Relaxed structures from a DFT study of the N vacancy at the threading edge (a-type) dislocation in AlN (P63mc)

They can include metastable forms and reference structures, such as a clean host or a free molecule. Learned potentials proposed many of the starting structures, and made any amorphous part.

The defect in the dipole's cell (Al340N339, charge +2, net moment 1 μB), relaxed in r2SCAN:
679
Lattice="26.4386 0 -0.0002 1.6211 26.9622 -0.0001 0 0 9.9566" pbc="T T T"
Al 21.176 19.125 0.02
Al 26.256 19.259 0.015
Al 18.163 19.407 0.012
Al 23.852 21.789 0.012
Al 16.929 22.168 0.002
Al 20.053 22.065 0.064
N 9.003 9.064 1.815
N 18.881 0.216 1.903
N 22.149 0.16 1.899
N 25.429 0.219 1.898
N 2.32 0.381 1.896
N 15.573 0.384 1.901
N 5.655 0.564 1.897
N 12.254 0.574 1.9
N 8.958 0.655 1.899
N 20.543 2.832 1.894
N 23.777 2.823 1.893
N 0.602 2.903 1.893
N 17.294 2.925 1.896
N 3.919 3.067 1.895
N 13.996 3.098 1.897
N 7.284 3.284 1.898
N 10.64 3.306 1.899
N 18.991 5.537 1.89
N 22.173 5.48 1.888
N 25.361 5.504 1.888
N 2.143 5.615 1.892
N 15.784 5.669 1.895
N 5.434 5.829 1.9
N 12.5 5.888 1.903
N 8.989 6.247 1.927
N 20.663 8.198 1.88
N 23.727 8.171 1.879
N 26.785 8.247 1.879
N 17.625 8.319 1.881
N 3.35 8.429 1.876
N 14.645 8.511 1.877
N 6.233 8.72 1.853
N 11.783 8.788 1.851
N 22.211 10.878 1.873
N 25.199 10.907 1.873
N 19.239 10.993 1.876
N 1.71 11.085 1.873
N 16.306 11.197 1.877
N 4.612 11.349 1.869
N 13.402 11.422 1.868
N 7.503 11.616 1.853
N 10.5 11.641 1.852
N 20.766 13.648 1.871
N 23.7 13.558 1.864
N 26.62 13.73 1.871
N 17.863 13.89 1.88
N 3.078 14.006 1.876
N 14.942 14.093 1.876
N 6.004 14.231 1.868
N 9.002 14.32 1.865
N 12.004 14.27 1.868
N 22.272 16.269 1.865
N 25.112 16.342 1.87
N 19.427 16.572 1.874
N 1.531 16.662 1.88
N 16.497 16.772 1.884
N 4.477 16.872 1.876
N 13.531 16.925 1.878
N 7.483 16.984 1.873
N 10.516 17.001 1.874
N 21.249 19.22 1.893
N 26.189 19.278 1.901
N 18.197 19.429 1.894
N 2.809 19.494 1.882
N 5.883 19.62 1.882
N 15.156 19.568 1.89
N 8.982 19.676 1.882
N 12.079 19.657 1.884
N 23.768 21.688 1.941
N 20.277 21.927 1.91
N 27.242 21.979 1.9
N 16.974 22.137 1.908
N 4.115 22.179 1.895
N 7.35 22.292 1.891
N 10.553 22.323 1.892
N 13.751 22.27 1.897
N 22.109 24.456 1.913
N 25.421 24.473 1.905
N 18.773 24.639 1.907
N 2.34 24.666 1.899
N 5.664 24.846 1.896
N 15.462 24.832 1.903
N 12.195 24.946 1.898
N 8.942 24.95 1.895
Al 18.901 2.036 2.475
Al 22.158 1.978 2.474
Al 25.423 2.032 2.473
Al 2.292 2.183 2.473
Al 15.61 2.194 2.475
Al 5.632 2.371 2.474
Al 12.284 2.387 2.474
Al 8.964 2.474 2.474
Al 20.569 4.636 2.474
Al 23.772 4.625 2.474
Al 0.555 4.701 2.474
Al 17.358 4.729 2.475
Al 3.826 4.859 2.476
Al 14.099 4.896 2.477
Al 7.175 5.073 2.5
Al 10.737 5.108 2.492
Al 19.104 7.334 2.477
Al 22.187 7.274 2.476
Al 25.282 7.298 2.476
Al 1.917 7.406 2.478
Al 16.057 7.465 2.479
Al 4.923 7.597 2.48
Al 13.08 7.655 2.48
Al 7.764 7.911 2.482
Al 10.276 7.958 2.489
Al 20.692 9.984 2.477
Al 23.714 9.954 2.476
Al 26.728 10.034 2.476
Al 17.707 10.115 2.477
Al 3.25 10.224 2.474
Al 14.771 10.312 2.474
Al 6.15 10.5 2.468
Al 11.876 10.56 2.469
Al 9.009 10.764 2.466
Al 22.21 12.643 2.477
Al 25.207 12.674 2.477
Al 19.244 12.775 2.476
Al 1.714 12.869 2.473
Al 16.332 12.996 2.475
Al 4.615 13.137 2.472
Al 13.416 13.208 2.472
Al 7.527 13.367 2.472
Al 10.492 13.39 2.472
Al 23.714 15.291 2.474
Al 20.753 15.407 2.472
Al 26.647 15.493 2.474
Al 17.885 15.685 2.479
Al 3.081 15.796 2.477
Al 14.959 15.883 2.477
Al 6.015 16.004 2.474
Al 12.002 16.043 2.475
Al 9.005 16.089 2.473
Al 22.388 17.954 2.548
Al 1.409 18.446 2.471
Al 19.581 18.352 2.467
Al 16.609 18.559 2.483
Al 4.398 18.654 2.474
Al 13.584 18.708 2.477
Al 7.452 18.764 2.473
Al 10.524 18.78 2.474
Al 21.881 20.955 2.485
Al 25.665 21.023 2.486
Al 18.512 21.186 2.507
Al 2.545 21.264 2.471
Al 15.305 21.35 2.483
Al 5.773 21.401 2.472
Al 12.131 21.442 2.476
Al 8.961 21.461 2.473
Al 23.772 23.595 2.468
Al 20.393 23.757 2.493
Al 27.157 23.786 2.469
Al 17.058 23.936 2.485
Al 4.051 23.97 2.473
Al 7.327 24.084 2.473
Al 10.564 24.117 2.475
Al 13.795 24.065 2.478
Al 22.129 26.304 2.476
Al 25.419 26.313 2.473
Al 2.312 26.472 2.473
Al 18.81 26.458 2.48
Al 5.645 26.646 2.472
Al 15.492 26.639 2.477
Al 8.943 26.754 2.473
Al 12.209 26.752 2.474
Al 25.032 18.035 2.551
N 7.731 7.828 4.338
N 10.305 7.856 4.339
N 11.874 10.53 4.35
N 9.013 10.734 4.324
N 7.537 13.349 4.348
N 10.488 13.372 4.349
N 23.721 15.292 4.343
N 20.738 15.389 4.346
N 19.536 18.33 4.344
N 18.901 2.049 4.386
N 22.158 1.992 4.384
N 25.424 2.054 4.383
N 2.293 2.211 4.383
N 15.612 2.212 4.387
N 5.637 2.398 4.388
N 12.284 2.408 4.39
N 8.966 2.495 4.389
N 20.571 4.645 4.378
N 23.77 4.638 4.377
N 0.552 4.719 4.378
N 17.364 4.739 4.38
N 3.823 4.881 4.382
N 14.107 4.911 4.385
N 7.198 5.111 4.389
N 10.731 5.133 4.391
N 19.11 7.331 4.369
N 22.188 7.277 4.369
N 25.277 7.301 4.368
N 1.904 7.402 4.365
N 16.075 7.452 4.367
N 4.894 7.575 4.359
N 13.115 7.625 4.36
N 20.69 9.978 4.364
N 23.715 9.952 4.364
N 26.733 10.026 4.363
N 17.702 10.099 4.365
N 3.257 10.206 4.361
N 14.769 10.29 4.364
N 6.156 10.474 4.351
N 22.208 12.641 4.36
N 25.217 12.669 4.36
N 19.23 12.757 4.361
N 1.732 12.851 4.361
N 16.32 12.975 4.366
N 4.631 13.117 4.36
N 13.406 13.188 4.361
N 26.663 15.479 4.354
N 17.876 15.664 4.371
N 3.092 15.778 4.368
N 14.953 15.867 4.369
N 6.024 15.992 4.361
N 11.998 16.031 4.362
N 9.007 16.08 4.359
N 22.307 17.965 4.405
N 25.081 18.061 4.415
N 1.438 18.433 4.354
N 4.406 18.648 4.369
N 16.604 18.552 4.378
N 13.586 18.704 4.374
N 7.453 18.763 4.369
N 10.525 18.78 4.37
N 21.91 20.904 4.433
N 25.633 21.011 4.42
N 18.572 21.196 4.422
N 2.522 21.271 4.392
N 5.763 21.414 4.382
N 15.33 21.359 4.394
N 8.96 21.472 4.379
N 12.14 21.452 4.383
N 23.776 23.626 4.386
N 20.401 23.746 4.406
N 27.152 23.811 4.387
N 17.072 23.949 4.397
N 4.046 23.994 4.386
N 7.327 24.105 4.384
N 10.567 24.134 4.384
N 13.803 24.081 4.389
N 22.126 26.313 4.394
N 25.422 26.335 4.389
N 2.313 26.501 4.385
N 18.813 26.469 4.394
N 5.647 26.674 4.386
N 15.495 26.658 4.391
N 8.946 26.776 4.386
N 12.211 26.772 4.388
Al 5.427 5.838 4.937
Al 12.514 5.895 4.935
Al 8.997 6.305 4.858
Al 9.008 9.004 4.936
Al 22.153 0.199 4.965
Al 18.875 0.256 4.966
Al 25.443 0.263 4.962
Al 2.331 0.422 4.961
Al 15.563 0.42 4.965
Al 5.662 0.596 4.96
Al 12.247 0.602 4.962
Al 8.958 0.679 4.96
Al 0.609 2.935 4.959
Al 20.543 2.858 4.962
Al 23.782 2.851 4.961
Al 17.291 2.953 4.96
Al 3.923 3.099 4.957
Al 13.993 3.125 4.957
Al 7.287 3.316 4.951
Al 10.638 3.332 4.951
Al 18.995 5.547 4.958
Al 22.174 5.492 4.959
Al 25.36 5.518 4.958
Al 2.138 5.628 4.953
Al 15.793 5.678 4.953
Al 20.662 8.192 4.962
Al 23.728 8.167 4.962
Al 26.786 8.24 4.962
Al 17.626 8.307 4.962
Al 3.349 8.412 4.961
Al 14.65 8.49 4.961
Al 6.24 8.685 4.951
Al 11.778 8.747 4.951
Al 22.208 10.86 4.966
Al 25.208 10.888 4.966
Al 19.226 10.968 4.965
Al 1.728 11.058 4.963
Al 16.292 11.169 4.963
Al 4.631 11.32 4.959
Al 13.389 11.393 4.96
Al 7.521 11.584 4.955
Al 10.491 11.609 4.956
Al 23.707 13.53 4.973
Al 20.744 13.611 4.966
Al 26.65 13.691 4.967
Al 17.839 13.853 4.966
Al 3.107 13.972 4.963
Al 14.922 14.064 4.964
Al 6.027 14.205 4.961
Al 11.991 14.247 4.962
Al 9.006 14.301 4.959
Al 22.25 16.182 4.964
Al 25.144 16.262 4.981
Al 19.399 16.528 4.97
Al 1.565 16.628 4.97
Al 16.476 16.743 4.971
Al 4.5 16.851 4.967
Al 13.518 16.907 4.968
Al 7.493 16.972 4.964
Al 10.513 16.989 4.964
Al 21.049 19.188 4.961
Al 26.35 19.277 4.976
Al 18.157 19.399 4.981
Al 2.849 19.484 4.97
Al 5.897 19.62 4.967
Al 15.14 19.56 4.975
Al 8.984 19.677 4.966
Al 12.074 19.655 4.969
Al 23.841 21.841 4.98
Al 20.278 21.969 5.012
Al 27.283 22.039 4.98
Al 4.128 22.207 4.969
Al 16.965 22.161 4.984
Al 7.355 22.311 4.966
Al 10.553 22.338 4.967
Al 13.746 22.286 4.972
Al 22.11 24.512 4.974
Al 25.447 24.538 4.967
Al 2.359 24.714 4.966
Al 18.759 24.678 4.977
Al 5.674 24.879 4.964
Al 15.451 24.861 4.971
Al 8.945 24.975 4.964
Al 12.191 24.969 4.966
Al 23.664 18.804 5.226
N 6.234 8.72 6.831
N 11.783 8.788 6.829
N 9.004 9.064 6.794
N 4.613 11.347 6.847
N 13.402 11.422 6.846
N 7.504 11.616 6.831
N 10.5 11.641 6.831
N 20.753 13.626 6.846
N 23.703 13.552 6.845
N 6.006 14.23 6.846
N 9.003 14.319 6.843
N 12.004 14.27 6.846
N 22.249 16.18 6.806
N 25.133 16.288 6.837
N 21.028 19.211 6.823
N 26.361 19.292 6.844
N 18.882 0.22 6.881
N 22.15 0.164 6.878
N 25.432 0.224 6.877
N 2.322 0.384 6.875
N 15.573 0.384 6.879
N 5.656 0.565 6.875
N 12.254 0.574 6.878
N 8.959 0.655 6.878
N 20.543 2.833 6.872
N 23.778 2.825 6.871
N 0.604 2.905 6.872
N 17.294 2.926 6.874
N 3.92 3.068 6.873
N 13.996 3.098 6.875
N 7.285 3.284 6.876
N 10.64 3.306 6.878
N 18.991 5.536 6.868
N 22.173 5.479 6.866
N 25.361 5.504 6.867
N 2.144 5.615 6.871
N 15.784 5.668 6.874
N 5.434 5.828 6.878
N 12.5 5.888 6.881
N 8.989 6.247 6.905
N 20.662 8.196 6.858
N 23.728 8.169 6.858
N 26.786 8.246 6.857
N 17.624 8.317 6.859
N 3.351 8.428 6.854
N 14.645 8.51 6.855
N 22.21 10.873 6.851
N 25.2 10.903 6.85
N 19.235 10.985 6.853
N 1.713 11.08 6.852
N 16.305 11.195 6.856
N 26.63 13.716 6.85
N 17.859 13.886 6.859
N 3.081 14.003 6.854
N 14.94 14.092 6.854
N 19.419 16.57 6.871
N 1.539 16.663 6.865
N 16.488 16.771 6.862
N 4.484 16.871 6.855
N 13.527 16.925 6.857
N 7.486 16.984 6.852
N 10.516 17.001 6.853
N 18.132 19.429 6.87
N 2.863 19.498 6.859
N 5.901 19.622 6.859
N 15.133 19.57 6.867
N 8.985 19.677 6.86
N 12.074 19.658 6.862
N 23.813 21.77 6.863
N 20.311 21.923 6.928
N 27.272 22.002 6.882
N 16.974 22.142 6.886
N 4.125 22.185 6.872
N 7.353 22.295 6.869
N 10.554 22.325 6.87
N 13.75 22.272 6.875
N 22.114 24.468 6.894
N 25.431 24.49 6.886
N 18.778 24.637 6.891
N 2.346 24.674 6.877
N 5.666 24.849 6.874
N 15.463 24.833 6.881
N 12.195 24.947 6.876
N 8.943 24.951 6.874
N 23.651 18.914 7.042
Al 6.151 10.499 7.446
Al 11.875 10.56 7.448
Al 9.009 10.763 7.444
Al 4.618 13.135 7.45
Al 22.158 17.877 7.397
Al 25.2 18.004 7.442
Al 21.951 20.877 7.352
Al 25.701 21.017 7.408
Al 18.531 21.19 7.44
Al 2.56 21.266 7.447
Al 5.778 21.403 7.45
Al 18.901 2.037 7.453
Al 22.158 1.98 7.452
Al 25.424 2.035 7.451
Al 2.293 2.184 7.452
Al 15.61 2.194 7.453
Al 5.633 2.372 7.452
Al 12.284 2.388 7.452
Al 8.964 2.474 7.452
Al 20.569 4.636 7.452
Al 23.772 4.626 7.452
Al 0.556 4.702 7.452
Al 17.358 4.729 7.453
Al 3.827 4.859 7.455
Al 14.099 4.896 7.455
Al 7.175 5.074 7.478
Al 10.737 5.108 7.47
Al 19.103 7.333 7.456
Al 22.188 7.274 7.454
Al 25.283 7.298 7.455
Al 1.918 7.406 7.457
Al 16.056 7.464 7.457
Al 4.923 7.597 7.459
Al 13.08 7.655 7.458
Al 7.765 7.91 7.461
Al 10.276 7.957 7.468
Al 20.691 9.982 7.455
Al 23.715 9.952 7.455
Al 26.729 10.032 7.455
Al 17.704 10.111 7.456
Al 3.252 10.221 7.453
Al 14.77 10.311 7.453
Al 22.209 12.639 7.455
Al 25.209 12.67 7.456
Al 19.236 12.763 7.457
Al 1.72 12.862 7.455
Al 16.328 12.993 7.454
Al 13.414 13.207 7.451
Al 7.528 13.366 7.45
Al 10.492 13.39 7.451
Al 23.713 15.287 7.47
Al 20.736 15.372 7.465
Al 26.66 15.473 7.467
Al 17.873 15.68 7.458
Al 3.089 15.793 7.455
Al 14.953 15.881 7.455
Al 6.02 16.002 7.453
Al 12 16.042 7.453
Al 9.006 16.088 7.452
Al 19.499 18.368 7.478
Al 1.476 18.458 7.473
Al 16.576 18.561 7.463
Al 4.426 18.654 7.456
Al 13.573 18.708 7.456
Al 7.46 18.763 7.452
Al 10.523 18.78 7.453
Al 12.131 21.443 7.453
Al 15.306 21.352 7.453
Al 8.962 21.462 7.451
Al 23.781 23.602 7.451
Al 20.402 23.74 7.454
Al 27.163 23.798 7.453
Al 17.061 23.937 7.457
Al 4.054 23.974 7.451
Al 7.329 24.086 7.451
Al 10.565 24.118 7.453
Al 13.795 24.066 7.455
Al 22.129 26.306 7.455
Al 25.422 26.32 7.452
Al 2.315 26.477 7.452
Al 18.812 26.457 7.451
Al 5.646 26.648 7.451
Al 15.493 26.639 7.453
Al 8.943 26.755 7.451
Al 12.209 26.753 7.452
Al 23.567 19.152 8.987
N 22.276 17.896 9.249
N 19.11 7.331 9.347
N 22.188 7.277 9.347
N 25.278 7.301 9.346
N 1.903 7.402 9.344
N 16.075 7.452 9.346
N 4.893 7.576 9.337
N 13.115 7.626 9.338
N 7.731 7.828 9.316
N 10.305 7.856 9.317
N 20.69 9.978 9.343
N 23.716 9.952 9.342
N 26.732 10.028 9.341
N 17.703 10.1 9.344
N 3.254 10.21 9.341
N 14.769 10.291 9.342
N 6.155 10.475 9.329
N 11.874 10.53 9.328
N 9.012 10.735 9.302
N 22.208 12.64 9.338
N 25.215 12.671 9.338
N 19.232 12.758 9.343
N 1.723 12.861 9.343
N 16.322 12.977 9.345
N 4.627 13.118 9.339
N 13.406 13.188 9.339
N 7.536 13.349 9.327
N 10.487 13.372 9.327
N 23.718 15.295 9.339
N 20.749 15.386 9.343
N 26.63 15.506 9.348
N 17.879 15.669 9.348
N 3.083 15.781 9.345
N 14.955 15.868 9.348
N 6.019 15.992 9.34
N 11.997 16.031 9.341
N 9.005 16.08 9.338
N 25.035 18.097 9.309
N 7.45 18.763 9.349
N 10.524 18.78 9.35
N 22.336 20.66 9.283
N 18.902 2.049 9.364
N 22.157 1.99 9.363
N 25.424 2.052 9.362
N 2.292 2.21 9.362
N 15.61 2.216 9.364
N 5.637 2.398 9.366
N 12.283 2.409 9.368
N 8.965 2.496 9.368
N 20.571 4.645 9.356
N 23.77 4.637 9.355
N 0.552 4.718 9.356
N 17.364 4.74 9.358
N 3.822 4.881 9.361
N 14.107 4.913 9.363
N 7.198 5.111 9.368
N 10.73 5.133 9.37
N 1.405 18.446 9.37
N 19.564 18.367 9.378
N 4.395 18.649 9.353
N 16.609 18.554 9.363
N 13.585 18.704 9.355
N 25.616 20.995 9.36
N 18.525 21.202 9.375
N 2.523 21.273 9.368
N 5.762 21.413 9.361
N 15.317 21.358 9.368
N 8.958 21.471 9.358
N 12.136 21.451 9.36
N 23.774 23.599 9.389
N 20.392 23.753 9.38
N 27.148 23.803 9.37
N 4.045 23.993 9.365
N 17.066 23.954 9.376
N 7.326 24.104 9.362
N 10.566 24.134 9.363
N 13.8 24.081 9.367
N 22.125 26.307 9.374
N 25.42 26.33 9.37
N 2.312 26.498 9.365
N 18.81 26.482 9.367
N 5.647 26.673 9.364
N 15.493 26.661 9.369
N 8.945 26.776 9.364
N 12.21 26.773 9.366
Al 8.997 6.305 9.837
Al 22.152 0.196 9.942
Al 18.876 0.257 9.944
Al 25.442 0.26 9.94
Al 2.33 0.421 9.94
Al 15.559 0.427 9.943
Al 5.661 0.596 9.938
Al 12.245 0.604 9.94
Al 8.957 0.68 9.938
Al 0.608 2.934 9.937
Al 20.543 2.858 9.94
Al 23.781 2.85 9.939
Al 17.291 2.954 9.939
Al 3.923 3.099 9.935
Al 13.992 3.127 9.936
Al 7.287 3.317 9.929
Al 10.638 3.333 9.929
Al 18.995 5.547 9.936
Al 22.174 5.492 9.938
Al 25.36 5.518 9.936
Al 2.138 5.629 9.932
Al 15.793 5.678 9.931
Al 5.426 5.839 9.915
Al 12.513 5.896 9.913
Al 20.662 8.192 9.941
Al 23.728 8.167 9.94
Al 26.785 8.241 9.94
Al 17.626 8.307 9.941
Al 3.348 8.414 9.939
Al 14.65 8.49 9.939
Al 6.239 8.686 9.929
Al 11.777 8.747 9.929
Al 9.007 9.004 9.914
Al 22.208 10.861 9.944
Al 25.208 10.891 9.944
Al 19.227 10.969 9.944
Al 1.725 11.064 9.942
Al 16.293 11.17 9.941
Al 4.63 11.321 9.937
Al 13.389 11.394 9.939
Al 7.52 11.584 9.934
Al 10.491 11.609 9.935
Al 23.706 13.536 9.947
Al 20.749 13.613 9.948
Al 26.636 13.71 9.945
Al 17.842 13.856 9.944
Al 3.103 13.975 9.942
Al 14.923 14.064 9.943
Al 6.025 14.206 9.94
Al 11.991 14.247 9.941
Al 9.006 14.301 9.938
Al 22.264 16.223 9.949
Al 25.101 16.347 9.95
Al 19.408 16.532 9.942
Al 1.552 16.632 9.948
Al 4.493 16.851 9.946
Al 13.518 16.906 9.947
Al 7.49 16.972 9.943
Al 10.512 16.989 9.943
Al 5.891 19.62 9.947
Al 8.982 19.677 9.945
Al 12.073 19.655 9.948
Al 27.271 22.02 9.942
Al 4.125 22.205 9.946
Al 7.353 22.31 9.944
Al 10.551 22.338 9.945
Al 13.738 22.286 9.949
Al 25.442 24.528 9.943
Al 2.356 24.709 9.944
Al 5.673 24.879 9.943
Al 15.445 24.867 9.949
Al 8.944 24.975 9.942
Al 12.189 24.97 9.944
Al 16.479 16.744 9.951
Al 2.83 19.487 9.953
Al 15.14 19.559 9.955
Al 22.115 24.502 9.952
Al 18.737 24.709 9.952
